Relaxed structures: amorphous Si86Sc14 oxynitride with 12% N

A learned potential made each cell by melting and quenching, and set its density. DFT then relaxed only the atoms.

A cell of the glass (N6O45Sc4Si24), relaxed in r2SCAN:
79
Lattice="10.3455 0 0 0 10.3455 0 0 0 10.3455" pbc="T T T"
O 4.269 2.879 0.102
N 7.211 4.158 0.15
O 4.75 7.715 0.106
O 8.497 6.909 0.195
O 10.284 0.993 0.584
Si 8.52 5.368 0.657
Si 8.814 8.436 0.698
O 4.779 0.306 0.757
Si 1.42 7.943 0.777
Si 3.979 1.658 1.106
O 1.538 6.39 1.07
O 2.43 1.199 1.245
O 10.311 8.483 1.28
O 0.995 3.304 1.49
Sc 4.822 8.935 1.546
Si 0.944 1.726 1.587
O 2.517 8.751 1.777
Si 7.033 3.885 1.913
O 7.747 8.732 1.855
O 5.593 4.559 2.299
N 8.311 4.978 2.332
Sc 1.427 4.939 2.355
O 7.098 2.415 2.648
N 4.481 2.134 2.749
O 0.366 1.202 3.028
O 6.179 10.226 3.052
Si 4.545 3.755 3.228
Si 5.943 1.46 3.399
Si 2.427 8.782 3.441
Si 7.393 9.09 3.402
O 3.214 4.777 3.457
O 6.404 7.754 3.689
O 4.019 8.406 3.663
O 0.22 4.885 3.83
Si 9.014 5.251 3.969
O 1.337 7.806 4.023
O 2.355 10.263 4.067
Si 1.155 0.957 4.395
N 8.595 9.652 4.379
O 8.919 6.742 4.561
Si 5.136 7.793 4.706
O 1.843 2.39 4.773
O 4.919 3.947 4.822
O 5.869 1.526 5.006
O 8.257 4.238 5.045
Si 3.727 5.012 5.1
O 4.382 6.466 5.281
Sc 10.168 8.035 5.312
Si 8.804 0.229 5.78
N 0.255 0.379 5.785
O 5.636 8.724 5.889
O 2.581 4.516 6.12
Si 1.581 3.207 6.151
N 8.138 1.771 6.262
Si 8.767 3.385 6.337
O 0.034 3.566 6.366
Si 6.382 1.732 6.555
O 8.148 9.439 6.88
O 0.939 7.767 6.994
Si 6.528 9.227 7.168
Si 1.139 0.652 7.299
O 1.891 2.111 7.318
O 6.01 0.39 7.403
O 5.799 2.943 7.416
O 2.278 9.913 7.594
O 8.31 3.983 7.814
O 3.532 7.675 8.016
Si 2.048 8.336 8.011
O 6.17 8.171 8.322
O 10.294 0.556 8.36
O 5.108 5.723 8.728
Si 4.871 7.305 8.887
Sc 5.339 3.866 9.112
Si 8.454 3.549 9.369
O 8.417 1.941 9.473
O 1.576 8.355 9.583
Si 9.391 0.652 9.671
O 8.622 9.586 9.909
O 9.588 4.533 10.053

A cell of the glass (N6O45Sc4Si24), relaxed in r2SCAN:
79
Lattice="10.3455 0 0 0 10.3455 0 0 0 10.3455" pbc="T T T"
Sc 2.626 9.169 0.086
O 1.94 4.564 0.234
O 9.652 4.343 0.303
O 0.462 6.706 0.297
Si 3.321 3.759 0.41
O 3.751 7.588 0.365
O 6.115 9.001 0.372
Si 5.291 7.575 0.749
Si 0.587 5.202 0.836
Si 5.618 0.101 1.145
O 7.983 2.585 1.142
N 4.145 10.028 1.787
O 3.505 3.501 2.023
O 6.803 0.539 2.179
O 9.469 0.577 2.171
O 5.665 7.102 2.237
Si 8.106 1.486 2.309
O 1.181 2.197 2.459
O 0.757 5.403 2.456
O 1.642 9.987 2.461
Si 0.536 0.767 2.916
O 6.641 4.768 3.019
Si 2.563 2.785 3.122
Si 3.197 10.161 3.12
Si 6.599 6.393 3.375
O 7.968 7.161 3.643
O 8.289 2.212 3.745
O 3.241 1.395 3.797
Si 1.481 5.55 3.89
O 2.681 6.648 4.055
N 2.075 3.957 4.283
O 3.264 9.117 4.37
O 0.436 0.702 4.545
Si 6.322 4.359 4.597
O 5.301 3.197 4.957
N 5.911 5.982 4.957
O 0.373 5.931 5.101
Si 8.571 2.805 5.231
Si 3.112 7.737 5.244
O 7.817 9.63 5.206
O 7.783 4.195 5.33
Sc 8.437 7.854 5.459
O 10.13 3.11 5.624
Si 1.351 3.525 5.756
O 5.54 0.307 6.005
Sc 4.361 1.831 6.009
Si 0.994 0.826 6.074
Si 7.107 0.277 6.221
O 2.052 2.1 6.195
O 4.442 7.65 6.176
N 7.96 1.76 6.392
O 2.07 7.311 6.444
Si 5.666 6.636 6.486
O 1.858 9.865 6.501
O 9.981 8.366 6.614
Si 0.984 6.146 6.663
O 1.655 4.648 6.861
O 6.942 7.546 7.008
N 10.276 0.625 7.4
Si 0.617 9.328 7.501
O 5.481 5.507 7.699
Si 8.757 1.251 7.81
O 4.605 2.1 7.91
O 7.623 10.29 7.907
O 0.135 6.256 8.031
Sc 7.162 8.435 8.86
O 8.803 2.299 9.039
N 1.007 8.729 9.018
Si 0.008 7.389 9.245
O 3.571 10.25 9.168
Si 4.242 1.365 9.281
Si 5.824 5.181 9.274
O 8.794 7.792 9.396
O 7.179 4.315 9.542
O 6.097 6.699 9.909
O 3.17 2.318 10.073
O 4.583 4.558 10.104
Si 8.396 3.415 10.174
O 5.56 1.187 10.273

A cell of the glass (N6O45Sc4Si24), relaxed in r2SCAN:
79
Lattice="10.3455 0 0 0 10.3455 0 0 0 10.3455" pbc="T T T"
Si 8.93 2.08 0.385
O 3.612 0.315 0.545
O 10.32 7.992 0.804
O 0.536 5.296 1.011
O 5.001 7.421 1.033
O 7.671 2.845 1.118
O 5.108 2.341 1.343
Si 3.728 1.573 1.621
O 2.417 2.462 1.566
O 9.896 1.519 1.698
O 2.695 6.192 1.96
Si 6.441 2.861 2.116
Si 3.937 7.161 2.235
Sc 2.003 4.263 2.29
Sc 0.631 6.992 2.299
O 3.037 8.549 2.458
O 6.098 4.39 2.617
O 3.926 0.741 3.025
Si 0.166 1.236 3.157
O 1.45 0.187 3.356
O 6.799 1.916 3.377
Si 2.941 9.879 3.38
O 3.565 4.2 3.495
O 0.609 5.235 3.568
N 4.894 6.673 3.638
Si 5.003 4.829 3.741
O 10.05 8.111 3.712
O 0.493 2.68 3.91
O 9.391 0.429 4.111
Si 0.219 4.149 4.668
O 3.677 9.176 4.733
Si 9.443 9.153 4.744
Sc 7.34 0.844 4.822
Si 4.328 7.6 4.953
O 5.54 4.118 5.145
O 9.023 4.209 5.228
N 7.787 9.154 5.204
O 3.055 6.734 5.377
O 5.328 1.182 5.667
Si 5.67 2.757 6.023
N 1.271 4.417 5.996
O 0.043 9.275 6.069
O 5.376 8.158 6.158
O 7.338 2.534 6.267
Si 2.129 5.861 6.368
Si 7.057 8.544 6.572
Si 8.497 3.659 6.672
Sc 4.179 9.915 6.74
O 1.088 6.97 6.892
O 7.719 7.218 7.192
Si 0.961 8.567 7.201
O 2.426 9.293 7.173
O 9.826 2.975 7.333
O 4.867 3.039 7.371
O 3.269 5.313 7.401
Si 1.007 3.547 7.474
O 2.191 2.378 7.586
O 7.725 4.69 7.644
O 6.849 9.723 7.715
Si 3.675 2.449 8.266
Si 7.693 6.142 8.427
O 4.164 0.856 8.486
O 0.204 8.591 8.623
N 1.207 4.636 8.819
Si 2.89 4.975 8.945
O 6.207 6.435 9.146
O 4.477 8.644 9.123
Si 7.561 10.103 9.293
O 3.595 3.562 9.441
N 9.131 6.194 9.389
N 8.577 0.985 9.564
O 3.562 6.214 9.71
Si 9.589 7.883 9.743
O 8.13 8.611 9.672
Si 4.888 7.15 9.783
Si 4.619 10.167 9.761
Si 10.226 4.894 9.948
O 9.631 3.41 10.075
O 6.149 10.32 10.14

A cell of the glass (N6O45Sc4Si24), relaxed in r2SCAN:
79
Lattice="10.3455 0 0 0 10.3455 0 0 0 10.3455" pbc="T T T"
O 0.225 2.738 0.255
O 2.094 9.509 0.307
Sc 5.527 2.218 0.448
Si 4.491 5.465 0.367
Si 2.746 0.65 0.501
O 4.345 0.71 0.549
O 9.361 7.689 0.649
O 8.09 3.133 0.693
O 5.123 4.101 0.885
O 9.13 0.698 1.017
Si 7.741 10.233 1.081
Sc 1.276 8.005 1.187
Si 9.439 2.288 1.331
O 3.942 6.331 1.648
O 6.679 0.957 1.851
O 2.132 1.149 1.927
O 7.737 8.963 2.073
Si 8.898 7.838 2.255
N 10.311 8.385 2.945
N 9.82 2.257 3.035
O 8.251 6.516 3.01
Si 3.792 6.944 3.129
O 2.227 7.419 3.182
O 4.668 8.297 3.193
Sc 1.216 1.004 3.515
Si 6.296 1.112 3.458
O 4.836 1.8 3.559
O 7.391 2.001 4.214
Si 1.102 8.213 4.168
O 6.375 10.039 4.167
O 4.098 6.046 4.434
Si 7.512 6.248 4.442
Si 8.985 1.993 4.485
Si 5.564 8.7 4.473
O 6.479 4.995 4.565
O 1.684 9.649 4.643
O 6.596 7.527 4.751
O 2.477 1.791 4.972
Si 4.067 2.129 4.982
O 9.6 0.483 5.145
O 4.316 3.66 5.356
Si 5.041 5.083 5.365
O 0.82 7.327 5.523
O 8.508 6.147 5.723
O 4.649 8.923 5.77
O 9.212 2.855 5.85
O 4.777 1.215 6.109
O 8.362 8.65 6.33
Si 9.244 9.96 6.546
Sc 1.782 0.526 6.619
O 5.168 5.53 6.935
Si 4.657 10.116 6.879
Si 8.371 7.157 6.997
Si 0.76 7.575 7.142
O 0.399 9.299 7.081
Si 9.37 2.233 7.378
N 8.449 0.734 7.551
O 3.226 10.093 7.588
N 0.61 1.806 7.774
O 1.995 6.729 7.787
O 5.962 9.937 7.784
O 7.069 6.94 7.88
N 9.718 7.063 8.048
Si 6.013 5.81 8.324
O 8.892 3.334 8.433
Si 7.072 0.447 8.588
O 1.291 4.175 8.654
O 6.671 4.421 8.85
Si 1.909 5.621 9.063
O 6.519 1.832 9.154
Si 1.114 2.63 9.195
Si 8.053 4.007 9.615
O 2.415 1.809 9.71
O 3.303 5.15 9.677
O 5.381 6.41 9.701
Si 9.752 6.617 9.765
O 7.36 9.85 9.917
O 8.721 5.42 10.014
N 1.005 6.429 10.22

A cell of the glass (N6O45Sc4Si24), relaxed in r2SCAN:
79
Lattice="10.3455 0 0 0 10.3455 0 0 0 10.3455" pbc="T T T"
Si 9.421 10.146 0.175
Si 0.303 4.879 0.332
O 7.841 9.732 0.294
Si 6.476 0.225 0.409
O 3.801 1.936 0.689
O 9.723 1.227 0.815
O 6.87 6.38 0.903
O 4.989 4.515 0.95
O 10.146 9.058 1.145
Sc 3.214 0.192 1.233
O 6.596 1.709 1.199
O 0.511 3.678 1.355
O 0.183 6.139 1.424
O 5.304 9.768 1.41
Sc 0.142 2.069 2.353
Si 5.294 4.298 2.55
Si 6.822 6.635 2.485
O 2.034 9.488 2.475
Si 0.496 9.199 2.617
O 6.783 3.575 2.745
O 7.18 0.169 2.903
Si 7.024 1.842 2.935
Si 9.941 6.415 2.89
O 8.306 6.098 3.002
O 6.513 8.085 3.044
Si 5.907 9.553 2.965
O 2.027 1.916 3.086
O 5.638 5.759 3.149
O 4.064 3.624 3.276
O 0.047 7.845 3.416
O 10.163 0.058 3.557
N 8.588 2.077 3.783
Si 2.892 2.825 4.064
O 4.798 9.984 4.088
O 5.894 1.886 4.19
O 10.274 5.392 4.157
Sc 8.226 4.164 4.264
Si 9.07 0.611 4.682
O 2.003 4.007 4.752
Si 4.921 0.985 5.106
O 8.022 9.766 5.095
Si 0.72 4.666 5.398
N 3.494 1.964 5.464
O 6.958 4.72 5.547
O 9.84 3.594 5.684
O 7.666 7.241 5.723
N 9.75 0.9 6.306
Si 8.055 8.689 6.311
O 5.566 0.577 6.513
Si 6.998 5.993 6.537
O 1.086 5.328 6.81
Si 9.951 2.473 6.92
O 9.585 8.625 6.854
O 5.542 6.522 7.021
Si 2.82 2.345 7.058
O 1.192 2.483 7.271
O 1.596 9.71 7.403
Si 10.331 9.946 7.416
O 7.05 9.083 7.523
O 3.184 3.843 7.712
O 8.082 5.617 7.693
O 3.042 6.509 7.931
Si 5.73 9.997 7.859
O 3.345 1.167 8.04
O 8.91 3.044 8.019
Si 2.187 5.15 8.04
N 4.334 8.915 7.968
Si 4.511 7.179 8.104
Si 2.921 9.917 8.365
Si 8.189 4.368 8.753
O 9.862 10.189 8.949
N 5.874 0.616 9.25
N 6.631 4.183 9.382
O 1.461 5.045 9.5
O 5.046 6.589 9.534
Sc 5.205 2.534 9.944
O 9.246 4.825 9.893
O 2.573 9.786 9.908
Si 5.946 5.446 10.258

A cell of the glass (N6O45Sc4Si24), relaxed in r2SCAN:
79
Lattice="10.3455 0 0 0 10.3455 0 0 0 10.3455" pbc="T T T"
O 1.867 3.43 0.032
O 1.407 8.598 0.028
O 7.582 1.476 0.057
Si 8.366 2.926 0.091
N 6.262 6.634 0.131
O 7.143 4.023 0.208
O 2.217 6.012 0.258
O 4.426 4.524 0.443
Si 0.825 2.263 0.591
Si 5.962 5.022 0.643
Si 5.414 8.076 0.733
O 6.191 9.497 0.866
Si 1.521 7.258 1.032
Si 7.259 0.357 1.241
N 9.704 2.974 1.285
O 10.328 7.008 1.426
O 8.701 9.967 1.36
O 1.784 1.44 1.631
O 6.121 4.904 2.307
N 5.102 7.461 2.332
O 2.376 7.787 2.29
O 6.623 1.255 2.419
O 7.811 6.892 2.606
Si 9.429 6.691 2.747
O 3.834 2.808 2.781
Si 2.349 2.226 2.938
Si 9.902 3.535 2.941
Si 6.304 6.417 3.002
Sc 5.752 2.804 3.145
O 9.698 5.154 3.088
Si 3.697 7.898 3.206
N 1.071 3.111 3.567
O 3.991 9.4 3.768
O 8.683 2.961 3.892
O 10.005 7.75 3.854
O 2.519 1.091 4.206
O 5.843 6.082 4.504
O 3.409 6.937 4.473
Si 3.81 0.269 4.782
O 5.072 1.303 4.869
O 6.49 3.349 5.015
O 7.867 7.23 5.236
Si 9.308 8.023 5.283
Si 4.565 6.372 5.448
Sc 1.203 2.204 5.481
Si 8.301 3.065 5.499
O 9.141 9.605 5.613
Si 5.923 2.171 6.009
O 8.363 4.623 6.107
O 4.154 5.011 6.135
O 9.781 2.596 6.184
N 7.502 1.592 6.291
O 3.554 10.204 6.307
Si 8.356 6.178 6.451
O 9.832 6.989 6.478
O 4.909 7.531 6.52
O 6.734 9.401 6.513
O 2.429 3.101 6.613
Si 8.055 10.331 6.65
O 1.173 0.663 7.02
O 4.969 2.765 7.179
Si 3.707 3.852 7.153
Si 6.252 8.032 7.235
Si 2.449 10.164 7.484
N 7.282 6.669 7.664
O 2.314 8.57 7.958
O 8.833 0.013 8.095
Sc 9.907 1.743 8.055
O 3.345 4.593 8.542
O 6.187 8.489 8.803
O 3.005 0.201 9.019
O 9.065 3.187 9.021
Si 7.299 7.295 9.263
Si 2.773 8.986 9.491
O 8.701 7.871 9.71
O 0.357 1.139 9.85
Si 2.938 4.618 10.103
Sc 9.62 9.553 10.066
O 3.968 8.33 10.331
